Relaxed structures from a DFT study of Al(N(CH3)2)(hfac) adsorbed on Al-terminated θ-CuAl2(001)

They can include metastable forms and reference structures, such as a clean host or a free molecule. Learned potentials proposed many of the starting structures, and made any amorphous part.

A slab (Al81C7Cu30F6H7NO2), relaxed in rev-vdW-DF2 with the first 60 atoms held:
134
Lattice="13.5152 0 0 0 13.5152 0 0 0 25" pbc="T T F"
Al 2.275 0.068 6
Al 5.474 0.428 6
Al 13.447 2.275 6
Al 3.131 2.635 6
Al 7.681 2.771 6
Al 10.88 3.131 6
Al 5.338 4.978 6
Al 8.537 5.338 6
Al 13.087 5.474 6
Al 2.771 5.834 6
Al 10.744 7.681 6
Al 0.428 8.041 6
Al 4.978 8.177 6
Al 8.177 8.537 6
Al 2.635 10.384 6
Al 5.834 10.744 6
Al 10.384 10.88 6
Al 0.068 11.24 6
Al 8.041 13.087 6
Al 11.24 13.447 6
Cu 0 0 7.218
Cu 9.461 1.352 7.218
Cu 5.406 2.703 7.218
Cu 1.352 4.055 7.218
Cu 10.812 5.406 7.218
Cu 6.758 6.758 7.218
Cu 2.703 8.109 7.218
Cu 12.164 9.461 7.218
Cu 8.109 10.812 7.218
Cu 4.055 12.164 7.218
Al 3.987 0.924 8.435
Al 7.186 1.284 8.435
Al 11.736 1.419 8.435
Al 1.419 1.779 8.435
Al 9.393 3.627 8.435
Al 12.591 3.987 8.435
Al 3.627 4.122 8.435
Al 6.826 4.482 8.435
Al 1.284 6.33 8.435
Al 4.482 6.69 8.435
Al 9.033 6.826 8.435
Al 12.232 7.186 8.435
Al 6.69 9.033 8.435
Al 9.889 9.393 8.435
Al 0.924 9.529 8.435
Al 4.122 9.889 8.435
Al 12.096 11.736 8.435
Al 1.779 12.096 8.435
Al 6.33 12.232 8.435
Al 9.529 12.591 8.435
Cu 0 0 9.653
Cu 9.461 1.352 9.653
Cu 5.406 2.703 9.653
Cu 1.352 4.055 9.653
Cu 10.812 5.406 9.653
Cu 6.758 6.758 9.653
Cu 2.703 8.109 9.653
Cu 12.164 9.461 9.653
Cu 8.109 10.812 9.653
Cu 4.055 12.164 9.653
Al 2.276 0.101 10.8
Al 5.521 0.419 10.787
Al 13.425 2.282 10.812
Al 3.121 2.632 10.811
Al 7.696 2.807 10.81
Al 10.896 3.121 10.827
Al 5.308 4.992 10.796
Al 8.536 5.342 10.795
Al 13.089 5.481 10.816
Al 2.773 5.823 10.811
Al 10.715 7.669 10.825
Al 0.422 8.011 10.791
Al 4.959 8.193 10.763
Al 2.6 10.392 10.781
Al 5.817 10.74 10.793
Al 10.392 10.948 10.756
Al 0.082 11.24 10.812
Al 11.232 13.456 10.796
Al 8.2 8.523 10.881
Al 8.075 13.071 10.889
Cu 0.007 0.003 12.111
Cu 5.4 2.726 12.115
Cu 1.342 4.053 12.125
Cu 10.812 5.427 12.142
Cu 6.748 6.764 12.1
Cu 2.696 8.098 12.101
Cu 12.206 9.463 12.103
Cu 4.015 12.188 12.095
Cu 9.452 1.344 12.171
Cu 8.105 10.826 12.201
Al 9.976 9.346 12.932
Al 7.137 1.253 13.043
Al 6.381 9.026 12.96
Al 11.96 11.796 12.972
Al 3.942 0.957 13.065
Al 11.745 1.409 13.129
Al 1.45 1.772 13.09
Al 9.351 3.656 13.088
Al 12.57 3.909 13.083
Al 3.63 4.169 13.095
Al 6.844 4.489 13.072
Al 1.264 6.333 13.102
Al 4.46 6.65 13.072
Al 12.321 7.173 13.054
Al 0.947 9.536 13.094
Al 3.973 9.953 13.138
Al 1.742 12.038 13.07
Al 6.234 12.306 13.075
Al 8.919 6.587 13.265
Al 9.518 12.684 13.406
O 9.335 9.135 14.682
Al 8.11 10.572 14.696
C 8.985 7.757 15.077
N 9.075 12.133 15.328
F 11.337 7.442 15.518
H 10.913 11.057 15.579
H 7.322 13.308 15.651
C 7.672 7.671 15.776
H 7.337 6.66 16.008
O 7.11 10.009 16.048
C 10.071 7.319 16.05
C 10.277 11.766 16.126
C 6.896 8.696 16.206
C 8.263 13.059 16.16
H 8.822 0.479 16.343
F 9.916 6.019 16.397
F 4.535 8.997 16.374
H 10.874 12.666 16.351
C 5.615 8.42 16.974
F 5.344 7.098 17.093
H 9.97 11.297 17.076
H 8.024 12.593 17.13
F 10.097 8.048 17.194
F 5.686 8.937 18.225

A slab (Al81C7Cu30F6H7NO2), relaxed in rev-vdW-DF2 with the first 60 atoms held:
134
Lattice="13.5152 0 0 0 13.5152 0 0 0 25" pbc="T T F"
Al 2.275 0.068 6
Al 5.474 0.428 6
Al 13.447 2.275 6
Al 3.131 2.635 6
Al 7.681 2.771 6
Al 10.88 3.131 6
Al 5.338 4.978 6
Al 8.537 5.338 6
Al 13.087 5.474 6
Al 2.771 5.834 6
Al 10.744 7.681 6
Al 0.428 8.041 6
Al 4.978 8.177 6
Al 8.177 8.537 6
Al 2.635 10.384 6
Al 5.834 10.744 6
Al 10.384 10.88 6
Al 0.068 11.24 6
Al 8.041 13.087 6
Al 11.24 13.447 6
Cu 0 0 7.218
Cu 9.461 1.352 7.218
Cu 5.406 2.703 7.218
Cu 1.352 4.055 7.218
Cu 10.812 5.406 7.218
Cu 6.758 6.758 7.218
Cu 2.703 8.109 7.218
Cu 12.164 9.461 7.218
Cu 8.109 10.812 7.218
Cu 4.055 12.164 7.218
Al 3.987 0.924 8.435
Al 7.186 1.284 8.435
Al 11.736 1.419 8.435
Al 1.419 1.779 8.435
Al 9.393 3.627 8.435
Al 12.591 3.987 8.435
Al 3.627 4.122 8.435
Al 6.826 4.482 8.435
Al 1.284 6.33 8.435
Al 4.482 6.69 8.435
Al 9.033 6.826 8.435
Al 12.232 7.186 8.435
Al 6.69 9.033 8.435
Al 9.889 9.393 8.435
Al 0.924 9.529 8.435
Al 4.122 9.889 8.435
Al 12.096 11.736 8.435
Al 1.779 12.096 8.435
Al 6.33 12.232 8.435
Al 9.529 12.591 8.435
Cu 0 0 9.653
Cu 9.461 1.352 9.653
Cu 5.406 2.703 9.653
Cu 1.352 4.055 9.653
Cu 10.812 5.406 9.653
Cu 6.758 6.758 9.653
Cu 2.703 8.109 9.653
Cu 12.164 9.461 9.653
Cu 8.109 10.812 9.653
Cu 4.055 12.164 9.653
Al 2.286 0.087 10.8
Al 5.479 0.397 10.781
Al 13.431 2.283 10.816
Al 3.136 2.611 10.82
Al 10.886 3.117 10.812
Al 5.331 4.967 10.811
Al 8.527 5.293 10.8
Al 13.1 5.5 10.807
Al 2.812 5.828 10.805
Al 10.725 7.7 10.808
Al 0.432 8.051 10.811
Al 4.991 8.224 10.769
Al 8.195 8.537 10.798
Al 10.38 10.888 10.824
Al 0.087 11.22 10.798
Al 8.006 13.077 10.779
Al 11.213 13.427 10.802
Al 7.662 2.742 10.871
Al 2.62 10.374 10.85
Al 5.824 10.767 10.865
Cu 13.474 0.029 12.098
Cu 9.4 1.335 12.144
Cu 5.41 2.65 12.149
Cu 1.37 4.027 12.133
Cu 10.813 5.397 12.119
Cu 6.784 6.724 12.099
Cu 4.034 12.13 12.069
Cu 2.699 8.127 12.154
Cu 12.201 9.481 12.168
Cu 8.054 10.831 12.158
Al 1.643 12 12.939
Al 7.055 0.913 13.04
Al 1.24 6.292 13.037
Al 6.627 8.991 13
Al 11.993 11.793 13.047
Al 3.99 0.837 13.127
Al 11.695 1.452 13.089
Al 1.518 1.717 13.069
Al 9.34 3.642 13.089
Al 12.577 3.918 13.076
Al 3.676 4.188 13.083
Al 6.847 4.455 13.102
Al 4.52 6.691 13.081
Al 9.062 6.88 13.066
Al 12.248 7.155 13.067
Al 9.865 9.377 13.094
Al 9.493 12.584 13.121
Al 4.159 9.842 13.165
Al 0.816 9.12 13.428
Al 6.089 11.935 13.516
O 3.961 10.423 14.978
Al 2.209 10.928 15.19
C 5.074 11.336 15.343
N 1.126 9.35 15.432
H 2.725 7.953 15.601
H 12.896 10.559 15.671
F 6.403 9.376 15.849
C 4.61 12.595 16.004
H 1.135 7.334 16.139
C 1.794 8.218 16.123
H 12.677 8.845 16.113
C 13.383 9.693 16.148
H 5.369 13.37 16.117
C 5.936 10.567 16.337
C 3.393 12.838 16.549
F 2.002 1.249 16.646
O 2.332 12.015 16.57
F 7.025 11.303 16.681
F 4.115 1.532 17.136
C 3.087 0.652 17.214
H 2.04 8.493 17.162
H 0.075 9.943 17.2
F 5.279 10.253 17.487
F 2.795 0.48 18.526

A slab (Al81C7Cu30F6H7NO2), relaxed in rev-vdW-DF2 with the first 60 atoms held:
134
Lattice="13.5152 0 0 0 13.5152 0 0 0 25" pbc="T T F"
Al 2.275 0.068 6
Al 5.474 0.428 6
Al 13.447 2.275 6
Al 3.131 2.635 6
Al 7.681 2.771 6
Al 10.88 3.131 6
Al 5.338 4.978 6
Al 8.537 5.338 6
Al 13.087 5.474 6
Al 2.771 5.834 6
Al 10.744 7.681 6
Al 0.428 8.041 6
Al 4.978 8.177 6
Al 8.177 8.537 6
Al 2.635 10.384 6
Al 5.834 10.744 6
Al 10.384 10.88 6
Al 0.068 11.24 6
Al 8.041 13.087 6
Al 11.24 13.447 6
Cu 0 0 7.218
Cu 9.461 1.352 7.218
Cu 5.406 2.703 7.218
Cu 1.352 4.055 7.218
Cu 10.812 5.406 7.218
Cu 6.758 6.758 7.218
Cu 2.703 8.109 7.218
Cu 12.164 9.461 7.218
Cu 8.109 10.812 7.218
Cu 4.055 12.164 7.218
Al 3.987 0.924 8.435
Al 7.186 1.284 8.435
Al 11.736 1.419 8.435
Al 1.419 1.779 8.435
Al 9.393 3.627 8.435
Al 12.591 3.987 8.435
Al 3.627 4.122 8.435
Al 6.826 4.482 8.435
Al 1.284 6.33 8.435
Al 4.482 6.69 8.435
Al 9.033 6.826 8.435
Al 12.232 7.186 8.435
Al 6.69 9.033 8.435
Al 9.889 9.393 8.435
Al 0.924 9.529 8.435
Al 4.122 9.889 8.435
Al 12.096 11.736 8.435
Al 1.779 12.096 8.435
Al 6.33 12.232 8.435
Al 9.529 12.591 8.435
Cu 0 0 9.653
Cu 9.461 1.352 9.653
Cu 5.406 2.703 9.653
Cu 1.352 4.055 9.653
Cu 10.812 5.406 9.653
Cu 6.758 6.758 9.653
Cu 2.703 8.109 9.653
Cu 12.164 9.461 9.653
Cu 8.109 10.812 9.653
Cu 4.055 12.164 9.653
Al 13.409 2.26 10.71
Al 2.258 0.08 10.828
Al 5.464 0.418 10.814
Al 3.122 2.607 10.799
Al 7.696 2.825 10.767
Al 5.342 4.984 10.818
Al 13.094 5.498 10.809
Al 2.816 5.838 10.789
Al 10.722 7.662 10.821
Al 0.428 8.033 10.795
Al 5.004 8.188 10.814
Al 8.198 8.51 10.774
Al 2.608 10.401 10.82
Al 5.824 10.729 10.81
Al 10.389 10.893 10.82
Al 0.066 11.242 10.818
Al 7.99 13.084 10.781
Al 11.239 13.442 10.828
Al 10.864 3.099 10.862
Al 8.576 5.357 10.893
Cu 9.436 1.274 12.063
Cu 5.381 2.694 12.105
Cu 1.407 4.08 12.084
Cu 2.719 8.133 12.117
Cu 12.134 9.463 12.129
Cu 8.091 10.792 12.107
Cu 4.031 12.17 12.139
Cu 13.454 0.043 12.169
Cu 6.796 6.725 12.161
Cu 10.81 5.347 12.259
Al 12.684 3.689 12.86
Al 7.15 1.25 13.048
Al 6.919 4.401 13.023
Al 9.793 9.201 12.992
Al 3.892 0.955 13.083
Al 1.403 1.81 13.089
Al 3.654 4.169 13.08
Al 1.313 6.341 13.086
Al 4.474 6.66 13.084
Al 12.364 7.193 13.052
Al 6.714 9.003 13.109
Al 0.913 9.556 13.088
Al 4.227 9.871 13.063
Al 12.036 11.748 13.097
Al 1.725 12.051 13.084
Al 6.335 12.275 13.082
Al 9.533 12.533 13.052
Al 9.297 3.355 13.211
Al 11.553 1.247 13.398
Al 8.956 6.717 13.44
Al 10.881 5.02 14.733
O 10.18 3.301 14.908
C 11.011 2.147 15.291
N 9.476 6.21 15.352
H 10.882 7.815 15.543
F 8.967 0.934 15.677
H 7.992 4.717 15.7
O 12.164 4.944 15.94
C 12.268 2.526 15.99
C 10.059 7.351 16.11
C 10.156 1.311 16.233
C 12.738 3.768 16.25
F 1.424 4.665 16.153
C 8.425 5.594 16.201
H 12.87 1.683 16.331
H 9.295 8.124 16.296
H 7.619 6.323 16.396
F 10.809 0.172 16.587
C 0.552 3.965 16.943
H 10.462 6.998 17.073
H 8.847 5.269 17.167
F 1.163 2.8 17.265
F 9.833 1.962 17.385
F 0.41 4.682 18.085

A slab (Al81C7Cu30F6H7NO2), relaxed in rev-vdW-DF2 with the first 60 atoms held:
134
Lattice="13.5152 0 0 0 13.5152 0 0 0 25" pbc="T T F"
Al 2.275 0.068 6
Al 5.474 0.428 6
Al 13.447 2.275 6
Al 3.131 2.635 6
Al 7.681 2.771 6
Al 10.88 3.131 6
Al 5.338 4.978 6
Al 8.537 5.338 6
Al 13.087 5.474 6
Al 2.771 5.834 6
Al 10.744 7.681 6
Al 0.428 8.041 6
Al 4.978 8.177 6
Al 8.177 8.537 6
Al 2.635 10.384 6
Al 5.834 10.744 6
Al 10.384 10.88 6
Al 0.068 11.24 6
Al 8.041 13.087 6
Al 11.24 13.447 6
Cu 0 0 7.218
Cu 9.461 1.352 7.218
Cu 5.406 2.703 7.218
Cu 1.352 4.055 7.218
Cu 10.812 5.406 7.218
Cu 6.758 6.758 7.218
Cu 2.703 8.109 7.218
Cu 12.164 9.461 7.218
Cu 8.109 10.812 7.218
Cu 4.055 12.164 7.218
Al 3.987 0.924 8.435
Al 7.186 1.284 8.435
Al 11.736 1.419 8.435
Al 1.419 1.779 8.435
Al 9.393 3.627 8.435
Al 12.591 3.987 8.435
Al 3.627 4.122 8.435
Al 6.826 4.482 8.435
Al 1.284 6.33 8.435
Al 4.482 6.69 8.435
Al 9.033 6.826 8.435
Al 12.232 7.186 8.435
Al 6.69 9.033 8.435
Al 9.889 9.393 8.435
Al 0.924 9.529 8.435
Al 4.122 9.889 8.435
Al 12.096 11.736 8.435
Al 1.779 12.096 8.435
Al 6.33 12.232 8.435
Al 9.529 12.591 8.435
Cu 0 0 9.653
Cu 9.461 1.352 9.653
Cu 5.406 2.703 9.653
Cu 1.352 4.055 9.653
Cu 10.812 5.406 9.653
Cu 6.758 6.758 9.653
Cu 2.703 8.109 9.653
Cu 12.164 9.461 9.653
Cu 8.109 10.812 9.653
Cu 4.055 12.164 9.653
Al 2.292 0.095 10.818
Al 5.465 0.423 10.799
Al 13.446 2.288 10.803
Al 3.131 2.622 10.816
Al 7.676 2.79 10.818
Al 10.914 3.131 10.775
Al 5.301 4.978 10.796
Al 8.528 5.309 10.766
Al 13.102 5.484 10.804
Al 2.772 5.83 10.813
Al 10.728 7.663 10.775
Al 0.404 8.024 10.812
Al 4.985 8.232 10.784
Al 8.208 8.511 10.796
Al 2.6 10.402 10.816
Al 0.059 11.236 10.797
Al 7.977 13.099 10.755
Al 11.258 13.403 10.779
Al 5.856 10.786 10.882
Al 10.397 10.867 10.916
Cu 13.506 0.018 12.127
Cu 9.449 1.416 12.092
Cu 5.412 2.704 12.122
Cu 1.359 4.058 12.12
Cu 10.834 5.391 12.082
Cu 6.719 6.722 12.078
Cu 2.68 8.114 12.12
Cu 12.119 9.464 12.165
Cu 8.137 10.815 12.193
Cu 4.066 12.162 12.175
Al 9.687 12.717 12.882
Al 7.122 1.101 12.978
Al 11.755 1.537 13
Al 6.617 8.959 13.031
Al 3.983 0.941 13.127
Al 1.488 1.778 13.082
Al 9.384 3.661 13.083
Al 12.601 3.989 13.103
Al 3.642 4.159 13.091
Al 6.876 4.457 13.067
Al 1.23 6.344 13.094
Al 8.952 6.613 13.118
Al 4.452 6.654 13.063
Al 12.257 7.153 13.08
Al 9.871 9.022 13.101
Al 0.917 9.56 13.078
Al 4.158 9.849 13.058
Al 1.762 12.074 13.081
Al 12.423 11.653 13.314
Al 6.235 12.172 13.432
Al 8.48 10.968 14.556
O 9.89 12.188 14.708
O 9.469 9.537 15.083
C 11.27 11.911 15.147
F 11.476 0.784 15.433
N 6.94 11.684 15.421
H 7.814 0.105 15.673
H 5.959 9.811 15.704
C 10.546 9.645 15.946
C 11.39 10.688 15.961
C 11.672 13.079 16.032
F 10.818 7.29 16.145
C 6.108 10.762 16.233
C 7.17 12.917 16.219
H 5.117 11.21 16.422
F 12.981 13.007 16.373
H 6.209 13.418 16.428
H 12.241 10.643 16.643
C 10.682 8.452 16.847
H 6.589 10.559 17.206
H 7.655 12.67 17.179
F 10.958 13.142 17.191
F 9.572 8.299 17.622
F 11.748 8.552 17.671
